Relaxed crystal structures

Sm2RuOs3 (P63/mmc), relaxed in r2SCAN:
{"group": "P6_3/mmc", "cell": {"a": 5.26, "c": 9.178}, "sites": [["Sm", "4f", "1/3", "2/3", 0.0665], ["Ru", "2a", 0, 0, 0], ["Os", "6h", 0.8304, 0.6608, 0.25]]}

Sm2Cu5Al5 (Pmmm), relaxed in r2SCAN:
{"group": "Pmmm", "cell": {"a": 4.093, "b": 5.311, "c": 9.053}, "sites": [["Sm", "1a", 0, 0, 0], ["Sm", "1g", 0, 0.5, 0.5], ["Cu", "1d", 0.5, 0, 0.5], ["Cu", "2q", 0, 0, 0.3369], ["Cu", "2r", 0, 0.5, 0.1671], ["Al", "1f", 0.5, 0.5, 0], ["Al", "4v", 0.5, 0.2489, 0.2605]]}

Li2SmAu3 (P63/mmc), relaxed in r2SCAN:
{"group": "P6_3/mmc", "cell": {"a": 4.453, "c": 13.108}, "sites": [["Li", "4f", "1/3", "2/3", 0.0675], ["Sm", "2b", 0, 0, 0.25], ["Au", "2a", 0, 0, 0], ["Au", "4f", "1/3", "2/3", 0.6288]]}

SmHf2Rh3 (P4/mmm), relaxed in r2SCAN:
{"group": "P4/mmm", "cell": {"a": 3.243, "c": 10.596}, "sites": [["Sm", "1a", 0, 0, 0], ["Hf", "2g", 0, 0, 0.3409], ["Rh", "1d", 0.5, 0.5, 0.5], ["Rh", "2h", 0.5, 0.5, 0.2052]]}

SmRh3Ge2 (Imma), relaxed in r2SCAN:
{"group": "Imma", "cell": {"a": 7.397, "b": 9.738, "c": 5.635}, "sites": [["Sm", "4e", 0, 0.25, 0.7058], ["Rh", "4c", 0.25, 0.25, 0.25], ["Rh", "8f", 0.2815, 0, 0], ["Ge", "8h", 0, 0.0807, 0.2021]]}

Li2SmAu3 (P4/mmm), relaxed in r2SCAN:
{"group": "P4/mmm", "cell": {"a": 3.428, "c": 9.472}, "sites": [["Sm", "1a", 0, 0, 0], ["Li", "2g", 0, 0, 0.3554], ["Au", "1d", 0.5, 0.5, 0.5], ["Au", "2h", 0.5, 0.5, 0.2025]]}

SmHf2Rh3 (P4/mmm), relaxed in PBEsol:
{"group": "P4/mmm", "cell": {"a": 3.229, "c": 10.445}, "sites": [["Sm", "1a", 0, 0, 0], ["Hf", "2g", 0, 0, 0.3405], ["Rh", "1d", 0.5, 0.5, 0.5], ["Rh", "2h", 0.5, 0.5, 0.2035]]}
